Relaxed structures from a DFT study of Zn at the coincidence interface of Cu(111) with Ta-terminated trigonal Ta2N(0001)

They can include metastable forms and reference structures, such as a clean host or a free molecule. Learned potentials proposed many of the starting structures, and made any amorphous part.

A periodic cell (Cu90N18Ta36Zn), relaxed in r2SCAN with the first 31 atoms held:
145
Lattice="8.849 2.1896 0 -6.3207 6.5687 0 0 0 24.4581" pbc="T T T"
N 0.414 4.614 19.546
N 3.371 5.349 19.546
N 1.256 7.543 19.546
N -0.437 1.718 19.59
N 2.528 2.434 19.555
N 5.494 3.158 19.59
N -2.545 3.871 19.59
N -4.647 6.081 19.555
N -1.689 6.802 19.555
Ta 1.271 1.219 20.847
Ta 4.208 1.929 20.847
Ta -2.966 5.6 20.847
Ta 7.206 2.64 20.903
Ta -0.844 3.46 20.903
Ta 2.095 4.14 20.853
Ta 4.999 4.837 20.903
Ta 0.005 6.324 20.853
Ta 2.941 7.042 20.853
Cu 0.53 4.938 23.033
Cu 3.032 5.288 23.033
Cu -3.376 7.295 23.031
Cu 1.479 7.28 23.033
Cu 0.284 0.52 23.115
Cu 1.645 2.766 23.072
Cu 4.096 3.133 23.115
Cu -1.868 5.094 23.115
Cu -4.493 5.151 23.072
Cu -0.961 7.4 23.072
Cu -0.794 2.678 23.284
Cu 6.504 2.988 23.284
Cu 5.651 5.271 23.284
Cu 2.954 2.177 0.717
Cu 1.732 4.36 0.681
Cu 0.375 6.522 0.681
Cu -4.644 6.577 0.72
Cu -2.126 6.554 0.717
Cu 2.926 6.617 0.683
Cu 0.46 2.135 0.808
Cu 5.405 2.168 0.806
Cu 7.936 2.172 0.759
Cu -0.809 4.324 0.759
Cu -3.36 4.437 0.807
Cu 4.227 4.434 0.758
Cu 6.735 4.373 0.881
Cu -0.84 1.441 2.847
Cu 1.692 1.447 2.828
Cu 4.194 1.435 2.824
Cu 0.428 3.646 2.815
Cu 2.942 3.638 2.794
Cu 5.454 3.63 2.843
Cu -2.117 3.653 2.846
Cu -3.387 5.844 2.828
Cu -0.854 5.825 2.796
Cu 1.675 5.828 2.772
Cu 4.19 5.84 2.813
Cu 0.408 7.999 2.812
Cu 2.938 8.02 2.799
Cu 0.407 0.709 4.881
Cu -0.855 2.909 4.879
Cu 1.668 2.914 4.879
Cu 4.196 2.905 4.874
Cu 6.734 2.899 4.877
Cu -4.655 5.084 4.878
Cu -2.115 5.092 4.877
Cu 0.411 5.101 4.889
Cu 2.927 5.093 4.881
Cu 5.46 5.087 4.875
Cu -3.385 7.282 4.881
Cu -0.847 7.279 4.876
Cu 1.675 7.275 4.885
Cu 0.39 2.176 6.928
Cu 2.939 2.187 6.907
Cu 5.475 2.176 6.92
Cu -3.384 4.331 6.92
Cu 4.205 4.375 6.947
Cu 6.731 4.356 6.933
Cu -4.67 6.543 6.913
Cu -2.11 6.525 6.906
Cu 7.969 2.167 6.957
Cu -0.848 4.339 6.961
Cu 1.67 4.366 6.983
Cu 0.404 6.545 6.991
Cu 2.928 6.548 6.984
Cu 4.226 1.398 8.883
Cu 1.671 1.479 8.898
Cu -3.428 5.774 8.886
Cu -0.869 1.467 9.021
Cu -2.144 3.593 9.022
Cu 5.497 3.626 8.995
Cu 3.018 3.661 9.008
Cu -0.88 5.712 9.031
Cu 2.853 8.071 9.021
Cu 0.454 3.591 9.085
Cu 1.665 5.819 9.096
Cu 4.199 5.867 9.077
Cu 0.348 7.984 9.085
Cu -3.399 7.228 10.756
Cu 0.517 1.109 11.098
Zn 4.497 2.591 11.065
Cu 2.076 2.967 11.133
Cu -2.521 4.958 11.102
Cu -4.936 5.369 11.124
Cu 6.913 2.918 11.172
Cu -0.945 3.039 11.167
Cu 0.499 4.935 11.204
Cu 5.374 4.936 11.167
Cu 3.006 5.228 11.2
Cu -0.978 6.873 11.15
Cu 1.498 7.285 11.199
Ta 2.938 0.749 13.25
Ta -1.243 5.125 13.346
Ta 2.507 8.726 13.346
Ta 5.917 1.487 13.368
Ta 0.799 2.94 13.353
Ta 3.747 3.689 13.372
Ta 6.73 4.389 13.392
Ta 1.672 5.844 13.395
Ta 4.629 6.54 13.353
N -0.425 1.693 14.65
N 2.512 2.42 14.635
N -4.628 6.098 14.624
N -1.712 6.828 14.629
N 5.452 3.174 14.658
N -2.53 3.915 14.654
N 0.41 4.627 14.681
N 3.361 5.371 14.685
N 1.255 7.549 14.683
Ta 1.255 1.222 15.918
Ta 4.201 1.952 15.921
Ta 7.152 2.687 15.94
Ta -0.855 3.413 15.935
Ta 2.098 4.137 15.936
Ta 5.05 4.875 15.94
Ta -2.959 5.61 15.917
Ta -0.014 6.337 15.937
Ta 2.944 7.068 15.939
Ta 5.891 1.46 18.288
Ta 8.844 2.192 18.29
Ta 0.834 2.911 18.286
Ta 3.791 3.641 18.289
Ta 6.736 4.374 18.311
Ta -1.276 5.1 18.288
Ta 1.679 5.835 18.279
Ta 4.634 6.563 18.288
Ta -3.376 7.293 18.28

A periodic cell (Cu90N18Ta36Zn), relaxed in r2SCAN with the first 31 atoms held:
145
Lattice="8.849 2.1896 0 -6.3207 6.5687 0 0 0 24.4581" pbc="T T T"
N 0.414 4.614 19.546
N 3.371 5.349 19.546
N 1.256 7.543 19.546
N -0.437 1.718 19.59
N 2.528 2.434 19.555
N 5.494 3.158 19.59
N -2.545 3.871 19.59
N -4.647 6.081 19.555
N -1.689 6.802 19.555
Ta 1.271 1.219 20.847
Ta 4.208 1.929 20.847
Ta -2.966 5.6 20.847
Ta 7.206 2.64 20.903
Ta -0.844 3.46 20.903
Ta 2.095 4.14 20.853
Ta 4.999 4.837 20.903
Ta 0.005 6.324 20.853
Ta 2.941 7.042 20.853
Cu 0.53 4.938 23.033
Cu 3.032 5.288 23.033
Cu -3.376 7.295 23.031
Cu 1.479 7.28 23.033
Cu 0.284 0.52 23.115
Cu 1.645 2.766 23.072
Cu 4.096 3.133 23.115
Cu -1.868 5.094 23.115
Cu -4.493 5.151 23.072
Cu -0.961 7.4 23.072
Cu -0.794 2.678 23.284
Cu 6.504 2.988 23.284
Cu 5.651 5.271 23.284
Cu 2.958 2.182 0.718
Cu 1.735 4.365 0.682
Cu 0.378 6.527 0.682
Cu -4.641 6.582 0.718
Cu -2.124 6.559 0.717
Cu 2.929 6.621 0.682
Cu 0.463 2.141 0.807
Cu 5.408 2.172 0.806
Cu 7.939 2.177 0.759
Cu -0.806 4.329 0.759
Cu -3.358 4.442 0.806
Cu 4.229 4.438 0.759
Cu 6.737 4.378 0.881
Cu 4.199 1.444 2.824
Cu -0.835 1.451 2.845
Cu 1.697 1.456 2.825
Cu 2.947 3.647 2.796
Cu 5.46 3.638 2.844
Cu -2.115 3.662 2.844
Cu 0.431 3.655 2.815
Cu -0.849 5.834 2.797
Cu 1.68 5.836 2.774
Cu 4.194 5.847 2.814
Cu -3.383 5.852 2.825
Cu 0.414 8.008 2.814
Cu 2.943 8.028 2.796
Cu 0.413 0.722 4.875
Cu -0.854 2.924 4.878
Cu 1.673 2.926 4.876
Cu 4.204 2.918 4.875
Cu 6.745 2.913 4.877
Cu -4.649 5.094 4.874
Cu -2.11 5.105 4.876
Cu 0.418 5.113 4.89
Cu 2.934 5.103 4.888
Cu 5.466 5.096 4.877
Cu -3.378 7.295 4.875
Cu -0.839 7.293 4.875
Cu 1.684 7.287 4.887
Cu 0.389 2.196 6.915
Cu 2.948 2.204 6.901
Cu 5.493 2.198 6.916
Cu -3.378 4.345 6.915
Cu 6.733 4.372 6.944
Cu -2.1 6.546 6.901
Cu -4.664 6.557 6.899
Cu 7.982 2.183 6.959
Cu -0.843 4.358 6.961
Cu 1.678 4.376 6.991
Cu 4.213 4.387 6.96
Cu 0.415 6.56 6.991
Cu 2.938 6.561 6.989
Cu 4.258 1.44 8.87
Cu 1.66 1.504 8.869
Cu -3.418 5.793 8.871
Cu -0.865 1.484 9.025
Cu -2.138 3.615 9.025
Cu 5.502 3.638 9.025
Cu 3.033 3.673 9.029
Cu -0.872 5.737 9.03
Cu 2.866 8.086 9.027
Cu 0.455 3.611 9.087
Cu 1.675 5.832 9.097
Cu 4.209 5.885 9.084
Cu 0.364 8.001 9.086
Zn 2.941 0.728 10.71
Cu 0.506 1.133 11.109
Cu 4.504 2.636 11.109
Cu 2.068 3.008 11.144
Cu -2.513 4.986 11.108
Cu -4.918 5.406 11.141
Cu -0.97 6.914 11.143
Cu 6.899 2.924 11.171
Cu -0.941 3.06 11.171
Cu 0.489 4.968 11.204
Cu 5.385 4.96 11.169
Cu 3.02 5.249 11.202
Cu 1.516 7.302 11.203
Ta 2.935 0.734 13.267
Ta 5.915 1.484 13.364
Ta 0.798 2.937 13.361
Ta 3.751 3.678 13.352
Ta 6.729 4.382 13.387
Ta -1.24 5.123 13.353
Ta 1.673 5.84 13.397
Ta 4.627 6.535 13.361
Ta 2.507 8.723 13.355
N 2.514 2.421 14.635
N -4.633 6.089 14.635
N -1.708 6.825 14.635
N -0.428 1.691 14.653
N 5.451 3.171 14.654
N -2.529 3.909 14.653
N 0.412 4.625 14.685
N 3.36 5.359 14.684
N 1.251 7.544 14.684
Ta 1.256 1.219 15.919
Ta 4.2 1.95 15.919
Ta 7.151 2.684 15.938
Ta -0.855 3.409 15.937
Ta 2.098 4.136 15.94
Ta 5.049 4.872 15.937
Ta -2.959 5.606 15.919
Ta -0.014 6.332 15.941
Ta 2.943 7.064 15.941
Ta 5.891 1.46 18.287
Ta 8.844 2.191 18.289
Ta 0.834 2.91 18.286
Ta 3.792 3.64 18.289
Ta 6.736 4.373 18.311
Ta -1.276 5.1 18.289
Ta 1.679 5.834 18.283
Ta 4.635 6.562 18.287
Ta -3.377 7.293 18.28

A periodic cell (Cu90N18Ta36Zn), relaxed in r2SCAN with the first 31 atoms held:
145
Lattice="8.849 2.1896 0 -6.3207 6.5687 0 0 0 24.4581" pbc="T T T"
N 0.414 4.614 19.546
N 3.371 5.349 19.546
N 1.256 7.543 19.546
N -0.437 1.718 19.59
N 2.528 2.434 19.555
N 5.494 3.158 19.59
N -2.545 3.871 19.59
N -4.647 6.081 19.555
N -1.689 6.802 19.555
Ta 1.271 1.219 20.847
Ta 4.208 1.929 20.847
Ta -2.966 5.6 20.847
Ta 7.206 2.64 20.903
Ta -0.844 3.46 20.903
Ta 2.095 4.14 20.853
Ta 4.999 4.837 20.903
Ta 0.005 6.324 20.853
Ta 2.941 7.042 20.853
Cu 0.53 4.938 23.033
Cu 3.032 5.288 23.033
Cu -3.376 7.295 23.031
Cu 1.479 7.28 23.033
Cu 0.284 0.52 23.115
Cu 1.645 2.766 23.072
Cu 4.096 3.133 23.115
Cu -1.868 5.094 23.115
Cu -4.493 5.151 23.072
Cu -0.961 7.4 23.072
Cu -0.794 2.678 23.284
Cu 6.504 2.988 23.284
Cu 5.651 5.271 23.284
Cu 2.957 2.181 0.718
Cu 1.735 4.363 0.681
Cu 0.377 6.526 0.681
Cu -4.641 6.58 0.719
Cu -2.124 6.559 0.718
Cu 2.929 6.62 0.681
Cu 0.462 2.138 0.808
Cu 5.407 2.173 0.808
Cu 7.938 2.176 0.759
Cu -0.807 4.328 0.758
Cu -3.357 4.441 0.807
Cu 4.229 4.437 0.759
Cu 6.737 4.377 0.882
Cu -0.838 1.447 2.848
Cu 4.197 1.442 2.827
Cu 1.696 1.453 2.827
Cu 2.946 3.644 2.796
Cu 5.458 3.638 2.848
Cu -2.113 3.661 2.847
Cu 0.431 3.651 2.813
Cu -0.851 5.833 2.796
Cu 1.68 5.834 2.768
Cu 4.195 5.846 2.813
Cu -3.383 5.852 2.827
Cu 0.412 8.006 2.814
Cu 2.942 8.026 2.795
Cu 0.413 0.715 4.877
Cu -0.852 2.916 4.88
Cu 1.673 2.92 4.877
Cu 4.201 2.915 4.881
Cu 6.739 2.908 4.881
Cu -4.648 5.093 4.875
Cu -2.111 5.105 4.878
Cu 0.417 5.109 4.88
Cu 2.935 5.101 4.881
Cu 5.467 5.097 4.881
Cu -3.38 7.293 4.882
Cu -0.842 7.291 4.878
Cu 1.683 7.283 4.88
Cu 0.395 2.18 6.923
Cu 2.945 2.199 6.914
Cu 5.482 2.191 6.931
Cu -3.376 4.349 6.926
Cu -0.842 4.351 6.949
Cu 6.733 4.366 6.944
Cu -2.106 6.545 6.912
Cu -4.663 6.553 6.91
Cu 7.977 2.174 6.954
Cu 1.68 4.373 6.973
Cu 4.213 4.387 6.957
Cu 0.413 6.555 6.976
Cu 2.94 6.559 6.977
Cu 4.24 1.427 8.903
Cu 1.677 1.485 8.898
Cu -3.421 5.799 8.899
Cu -0.869 1.47 9.022
Cu -2.139 3.608 9.019
Cu 0.455 3.591 9.049
Cu 5.498 3.634 9.025
Cu 3.031 3.669 9.022
Cu -0.88 5.737 9.008
Cu 2.865 8.08 9.019
Cu 1.683 5.834 9.065
Cu 4.21 5.881 9.081
Cu 0.359 7.996 9.079
Cu -3.381 7.275 10.768
Cu 0.509 1.107 11.097
Cu 4.487 2.637 11.1
Cu 2.07 2.971 11.129
Cu -2.504 4.986 11.105
Zn 0.484 4.959 11.132
Cu -4.908 5.393 11.123
Cu -0.983 6.931 11.128
Cu 6.888 2.914 11.173
Cu -0.943 3.034 11.162
Cu 5.385 4.958 11.168
Cu 3.02 5.239 11.199
Cu 1.524 7.302 11.194
Ta 2.934 0.738 13.258
Ta 3.75 3.678 13.346
Ta 2.507 8.727 13.348
Ta 5.912 1.485 13.361
Ta 0.798 2.94 13.356
Ta 6.728 4.387 13.389
Ta -1.244 5.124 13.356
Ta 1.673 5.847 13.407
Ta 4.625 6.538 13.353
N 2.513 2.424 14.631
N -4.632 6.093 14.628
N -1.711 6.829 14.631
N -0.428 1.695 14.65
N 5.449 3.172 14.651
N -2.53 3.91 14.654
N 0.41 4.624 14.693
N 3.361 5.359 14.682
N 1.249 7.55 14.684
Ta 1.255 1.221 15.916
Ta 4.199 1.952 15.918
Ta 7.151 2.686 15.938
Ta -0.857 3.411 15.942
Ta 2.098 4.136 15.942
Ta 5.048 4.873 15.937
Ta -2.96 5.608 15.916
Ta -0.017 6.335 15.942
Ta 2.943 7.067 15.938
Ta 5.891 1.46 18.288
Ta 8.844 2.191 18.289
Ta 0.834 2.91 18.287
Ta 3.791 3.641 18.29
Ta 6.736 4.374 18.311
Ta -1.276 5.101 18.289
Ta 1.678 5.834 18.281
Ta 4.634 6.563 18.287
Ta -3.377 7.293 18.279

A slab (Cu90N18Ta36Zn), relaxed in r2SCAN with the first 31 atoms held:
145
Lattice="8.849 2.1896 0 -6.3207 6.5687 0 0 0 35.14" pbc="T T F"
N -0.431 1.711 12.709
N 2.533 2.427 12.674
N 5.499 3.151 12.709
N -2.539 3.864 12.709
N 0.419 4.607 12.664
N 3.376 5.342 12.664
N -4.642 6.074 12.674
N -1.684 6.795 12.674
N 1.262 7.536 12.664
Ta 1.276 1.212 13.966
Ta 4.213 1.922 13.966
Ta 7.211 2.633 14.022
Ta -0.839 3.453 14.022
Ta 2.1 4.133 13.972
Ta 5.005 4.83 14.022
Ta -2.961 5.592 13.966
Ta 0.01 6.317 13.972
Ta 2.946 7.035 13.972
Cu 0.289 0.513 16.234
Cu 1.651 2.758 16.191
Cu 4.101 3.126 16.234
Cu 0.535 4.931 16.152
Cu -4.488 5.143 16.191
Cu -1.862 5.087 16.234
Cu 3.038 5.28 16.152
Cu -3.371 7.288 16.15
Cu 1.484 7.273 16.152
Cu -0.956 7.393 16.191
Cu -0.789 2.671 16.403
Cu 6.509 2.981 16.403
Cu 5.657 5.264 16.403
Ta 0.841 2.912 6.501
Ta 3.793 3.643 6.501
Ta 6.742 4.372 6.498
Ta -1.265 5.1 6.502
Ta 1.685 5.832 6.507
Ta 4.635 6.56 6.502
Ta -3.372 7.292 6.501
Ta -0.421 8.023 6.502
Ta 2.526 8.752 6.501
N -0.424 1.695 7.778
N 2.529 2.424 7.777
N 5.48 3.156 7.779
N -2.527 3.882 7.778
N 0.42 4.611 7.779
N 3.374 5.343 7.779
N -4.635 6.074 7.778
N -1.686 6.803 7.777
N 1.263 7.536 7.779
Ta 1.265 1.208 9.038
Ta 4.215 1.937 9.039
Ta 7.163 2.667 9.043
Ta -0.842 3.396 9.042
Ta 2.109 4.127 9.041
Ta 5.057 4.857 9.043
Ta -2.95 5.586 9.038
Ta 0 6.315 9.041
Ta 2.949 7.047 9.041
Ta 0.839 2.905 11.396
Ta 3.797 3.634 11.397
Ta 6.742 4.368 11.417
Ta -1.27 5.096 11.397
Ta 1.685 5.828 11.387
Ta 4.64 6.555 11.396
Ta -3.371 7.287 11.388
Ta -0.422 8.023 11.396
Ta 2.53 8.753 11.396
Cu 2.961 2.17 18.295
Cu 7.942 2.166 18.338
Cu -0.801 4.316 18.338
Cu 1.74 4.351 18.254
Cu 4.237 4.427 18.338
Cu -2.119 6.55 18.296
Cu 0.38 6.517 18.254
Cu -4.635 6.569 18.297
Cu 2.935 6.611 18.255
Cu 0.467 2.124 18.388
Cu 5.411 2.164 18.387
Cu -3.348 4.431 18.389
Cu 6.743 4.367 18.467
Cu 1.685 5.821 20.33
Cu -0.831 1.433 20.437
Cu 1.703 1.436 20.411
Cu 4.199 1.43 20.41
Cu -2.105 3.648 20.437
Cu 0.439 3.632 20.39
Cu 2.953 3.629 20.37
Cu 5.463 3.627 20.436
Cu -3.376 5.841 20.412
Cu -0.847 5.819 20.371
Cu 4.204 5.838 20.39
Cu 0.412 7.995 20.389
Cu 2.949 8.016 20.371
Cu 0.42 5.09 22.436
Cu 2.941 5.083 22.436
Cu 1.685 7.268 22.435
Cu 0.425 0.698 22.47
Cu -0.842 2.897 22.471
Cu 1.684 2.895 22.458
Cu 4.202 2.891 22.471
Cu 6.74 2.888 22.471
Cu -4.64 5.085 22.458
Cu -2.109 5.094 22.471
Cu 5.471 5.085 22.472
Cu -3.374 7.274 22.483
Cu -0.847 7.272 22.458
Cu 0.415 2.164 24.525
Cu 2.941 2.167 24.534
Cu 5.473 2.166 24.525
Cu 8.002 2.159 24.521
Cu -3.376 4.354 24.525
Cu -0.845 4.358 24.52
Cu 1.678 4.357 24.512
Cu 4.204 4.356 24.521
Cu 6.737 4.354 24.53
Cu -4.64 6.541 24.535
Cu -2.11 6.546 24.534
Cu 0.418 6.545 24.511
Cu 2.944 6.541 24.512
Cu -0.85 1.427 26.579
Cu 1.677 1.427 26.585
Cu 4.204 1.429 26.585
Cu -2.114 3.62 26.579
Cu 0.413 3.618 26.577
Cu 2.938 3.621 26.578
Cu 5.467 3.619 26.58
Cu -3.378 5.808 26.586
Cu -0.847 5.809 26.578
Cu 1.677 5.808 26.573
Cu 4.205 5.809 26.579
Cu 0.413 7.998 26.578
Cu 2.941 7.994 26.579
Cu 0.402 0.693 28.626
Cu -0.852 2.884 28.618
Cu 1.671 2.892 28.626
Cu 4.208 2.896 28.626
Cu 6.732 2.887 28.618
Cu -4.648 5.067 28.626
Cu -2.108 5.068 28.626
Cu 0.416 5.074 28.617
Cu 2.94 5.077 28.619
Cu 5.471 5.076 28.619
Cu -0.842 7.266 28.624
Cu 1.676 7.262 28.618
Zn -3.38 7.263 28.77

A slab (Cu91N18Ta36Zn), relaxed in r2SCAN with the first 31 atoms held:
146
Lattice="8.849 2.1896 0 -6.3207 6.5687 0 0 0 35.14" pbc="T T F"
N -0.431 1.711 12.709
N 2.533 2.427 12.674
N 5.499 3.151 12.709
N -2.539 3.864 12.709
N 0.419 4.607 12.664
N 3.376 5.342 12.664
N -4.642 6.074 12.674
N -1.684 6.795 12.674
N 1.262 7.536 12.664
Ta 1.276 1.212 13.966
Ta 4.213 1.922 13.966
Ta 7.211 2.633 14.022
Ta -0.839 3.453 14.022
Ta 2.1 4.133 13.972
Ta 5.005 4.83 14.022
Ta -2.961 5.592 13.966
Ta 0.01 6.317 13.972
Ta 2.946 7.035 13.972
Cu 0.289 0.513 16.234
Cu 1.651 2.758 16.191
Cu 4.101 3.126 16.234
Cu 0.535 4.931 16.152
Cu -4.488 5.143 16.191
Cu -1.862 5.087 16.234
Cu 3.038 5.28 16.152
Cu -3.371 7.288 16.15
Cu 1.484 7.273 16.152
Cu -0.956 7.393 16.191
Cu -0.789 2.671 16.403
Cu 6.509 2.981 16.403
Cu 5.657 5.264 16.403
Zn 7.164 2.666 4.468
Ta -2.114 2.209 6.471
Ta 0.84 2.91 6.49
Ta 3.796 3.642 6.489
Ta -1.263 5.099 6.499
Ta 1.685 5.834 6.495
Ta -6.293 6.553 6.474
Ta 4.636 6.559 6.5
Ta -3.371 7.292 6.498
Ta -0.441 8.001 6.474
N -0.423 1.695 7.771
N 2.527 2.431 7.777
N 5.48 3.156 7.771
N -2.528 3.889 7.788
N 0.427 4.609 7.779
N 3.37 5.338 7.779
N -4.628 6.071 7.786
N -1.69 6.798 7.786
N 1.264 7.536 7.771
Ta 1.265 1.21 9.048
Ta 4.214 1.939 9.048
Ta 7.163 2.667 9.03
Ta -0.84 3.397 9.052
Ta 2.109 4.127 9.052
Ta 5.056 4.858 9.053
Ta -2.949 5.587 9.059
Ta 0.001 6.314 9.051
Ta 2.949 7.046 9.051
Ta 0.838 2.904 11.4
Ta 3.798 3.634 11.402
Ta 6.743 4.366 11.418
Ta -1.268 5.096 11.405
Ta 1.686 5.829 11.392
Ta 4.639 6.554 11.404
Ta -3.371 7.289 11.395
Ta -0.421 8.024 11.397
Ta 2.529 8.754 11.398
Cu 2.962 2.173 18.297
Cu 7.943 2.17 18.34
Cu -0.8 4.321 18.34
Cu 1.741 4.355 18.256
Cu 4.237 4.431 18.339
Cu 0.381 6.521 18.256
Cu -4.634 6.573 18.298
Cu -2.118 6.554 18.297
Cu 2.936 6.615 18.256
Cu 0.467 2.129 18.39
Cu 5.411 2.169 18.389
Cu -3.347 4.434 18.39
Cu 6.743 4.37 18.468
Cu 1.685 5.828 20.332
Cu -0.831 1.44 20.441
Cu 1.703 1.443 20.413
Cu 4.199 1.437 20.413
Cu 0.439 3.639 20.392
Cu 2.953 3.636 20.373
Cu 5.464 3.634 20.44
Cu -2.105 3.655 20.44
Cu -3.375 5.847 20.413
Cu -0.846 5.826 20.373
Cu 4.205 5.844 20.392
Cu 0.413 8.002 20.392
Cu 2.949 8.023 20.373
Cu 0.421 5.1 22.44
Cu 2.942 5.093 22.439
Cu 1.686 7.278 22.439
Cu 0.426 0.708 22.474
Cu -0.84 2.908 22.477
Cu 1.685 2.905 22.461
Cu 4.203 2.902 22.474
Cu 6.74 2.898 22.477
Cu -4.639 5.095 22.461
Cu -2.108 5.104 22.474
Cu 5.471 5.096 22.477
Cu -3.374 7.284 22.486
Cu -0.846 7.283 22.462
Cu 0.418 2.175 24.532
Cu 2.942 2.179 24.538
Cu 5.471 2.178 24.533
Cu 8.003 2.171 24.526
Cu -3.375 4.368 24.532
Cu -0.844 4.37 24.525
Cu 1.679 4.368 24.516
Cu 4.204 4.368 24.526
Cu 6.737 4.366 24.534
Cu -4.639 6.553 24.538
Cu -2.109 6.559 24.538
Cu 0.418 6.557 24.516
Cu 2.945 6.554 24.516
Cu -0.85 1.438 26.586
Cu 1.678 1.44 26.593
Cu 4.206 1.442 26.593
Cu -2.111 3.632 26.586
Cu 0.415 3.631 26.583
Cu 2.939 3.632 26.586
Cu 5.468 3.633 26.587
Cu -3.376 5.82 26.593
Cu -0.847 5.822 26.586
Cu 1.678 5.821 26.579
Cu 4.205 5.822 26.585
Cu 0.415 8.01 26.584
Cu 2.943 8.008 26.587
Cu 0.413 0.709 28.632
Cu -0.85 2.899 28.628
Cu 1.677 2.899 28.631
Cu 4.206 2.901 28.631
Cu 6.734 2.9 28.628
Cu -4.642 5.088 28.631
Cu -2.112 5.09 28.631
Cu 0.416 5.089 28.627
Cu 2.942 5.089 28.628
Cu 5.471 5.09 28.629
Cu -3.378 7.279 28.636
Cu -0.848 7.279 28.63
Cu 1.679 7.278 28.628

A slab (Cu90N18Ta36Zn), relaxed in r2SCAN with the first 31 atoms held:
145
Lattice="8.849 2.1896 0 -6.3207 6.5687 0 0 0 35.14" pbc="T T F"
N -0.431 1.711 12.709
N 2.533 2.427 12.674
N 5.499 3.151 12.709
N -2.539 3.864 12.709
N 0.419 4.607 12.664
N 3.376 5.342 12.664
N -4.642 6.074 12.674
N -1.684 6.795 12.674
N 1.262 7.536 12.664
Ta 1.276 1.212 13.966
Ta 4.213 1.922 13.966
Ta 7.211 2.633 14.022
Ta -0.839 3.453 14.022
Ta 2.1 4.133 13.972
Ta 5.005 4.83 14.022
Ta -2.961 5.592 13.966
Ta 0.01 6.317 13.972
Ta 2.946 7.035 13.972
Cu 0.289 0.513 16.234
Cu 1.651 2.758 16.191
Cu 4.101 3.126 16.234
Cu 0.535 4.931 16.152
Cu -4.488 5.143 16.191
Cu -1.862 5.087 16.234
Cu 3.038 5.28 16.152
Cu -3.371 7.288 16.15
Cu 1.484 7.273 16.152
Cu -0.956 7.393 16.191
Cu -0.789 2.671 16.403
Cu 6.509 2.981 16.403
Cu 5.657 5.264 16.403
Ta 0.84 2.911 6.503
Ta 3.793 3.642 6.502
Ta 6.741 4.371 6.499
Ta -1.265 5.099 6.502
Ta 1.685 5.831 6.508
Ta 4.635 6.559 6.503
Ta -3.372 7.29 6.502
Ta -0.421 8.022 6.502
Ta 2.526 8.751 6.502
N -0.424 1.694 7.779
N 2.528 2.423 7.778
N 5.479 3.155 7.779
N -2.528 3.881 7.779
N 0.419 4.61 7.78
N 3.374 5.342 7.78
N -4.636 6.073 7.778
N -1.686 6.802 7.778
N 1.263 7.535 7.78
Ta 1.264 1.207 9.039
Ta 4.214 1.936 9.039
Ta 7.163 2.666 9.043
Ta -0.842 3.395 9.043
Ta 2.108 4.126 9.042
Ta 5.057 4.856 9.043
Ta -2.95 5.585 9.039
Ta -0.001 6.314 9.041
Ta 2.949 7.046 9.041
Ta 0.839 2.905 11.396
Ta 3.797 3.634 11.398
Ta 6.742 4.368 11.417
Ta -1.27 5.096 11.397
Ta 1.686 5.828 11.387
Ta 4.64 6.555 11.396
Ta -3.371 7.287 11.389
Ta -0.422 8.023 11.396
Ta 2.53 8.753 11.397
Cu 2.961 2.171 18.295
Cu 7.943 2.168 18.339
Cu -0.801 4.318 18.339
Cu 1.741 4.352 18.255
Cu 4.237 4.428 18.339
Cu 0.38 6.518 18.255
Cu -4.634 6.57 18.296
Cu -2.119 6.551 18.296
Cu 2.936 6.612 18.256
Cu 0.466 2.126 18.389
Cu 5.411 2.167 18.388
Cu -3.348 4.432 18.39
Cu 6.743 4.368 18.468
Cu 1.685 5.824 20.33
Cu -0.831 1.436 20.44
Cu 1.703 1.438 20.41
Cu 4.199 1.433 20.409
Cu 0.438 3.635 20.391
Cu 2.952 3.632 20.371
Cu 5.463 3.63 20.44
Cu -2.104 3.651 20.441
Cu -3.374 5.843 20.411
Cu -0.846 5.823 20.372
Cu 4.205 5.84 20.391
Cu 0.413 7.999 20.391
Cu 2.95 8.018 20.372
Cu 0.421 5.093 22.437
Cu 2.942 5.086 22.436
Cu 1.686 7.271 22.436
Cu 0.426 0.7 22.472
Cu -0.84 2.899 22.478
Cu 1.684 2.895 22.457
Cu 4.202 2.896 22.472
Cu 6.74 2.891 22.477
Cu -4.635 5.088 22.457
Cu -2.106 5.098 22.473
Cu 5.473 5.09 22.477
Cu -3.373 7.277 22.482
Cu -0.848 7.278 22.457
Cu 0.418 2.163 24.532
Cu 2.942 2.168 24.536
Cu 5.468 2.171 24.533
Cu 8.003 2.164 24.527
Cu -3.371 4.361 24.532
Cu -0.845 4.361 24.526
Cu 1.68 4.351 24.506
Cu 4.206 4.36 24.526
Cu 6.738 4.358 24.537
Cu -4.636 6.546 24.536
Cu -2.111 6.552 24.535
Cu 0.411 6.553 24.506
Cu 2.953 6.55 24.507
Cu -0.851 1.431 26.59
Cu 1.68 1.434 26.593
Cu 4.206 1.432 26.593
Cu -2.111 3.623 26.59
Cu 0.409 3.613 26.587
Cu 2.947 3.614 26.589
Cu 5.468 3.626 26.59
Cu -3.379 5.813 26.594
Cu -0.86 5.813 26.588
Zn 1.678 5.813 26.584
Cu 4.218 5.814 26.588
Cu 0.408 8.012 26.587
Cu 2.949 8.012 26.59
Cu 0.414 0.705 28.634
Cu -0.852 2.889 28.633
Cu 1.678 2.892 28.635
Cu 4.209 2.889 28.633
Cu 6.734 2.893 28.633
Cu -4.644 5.08 28.635
Cu -2.116 5.079 28.633
Cu 5.472 5.08 28.634
Cu -3.378 7.27 28.635
Cu -0.848 7.269 28.633
Cu 0.409 5.077 28.652
Cu 2.947 5.077 28.652
Cu 1.679 7.276 28.652
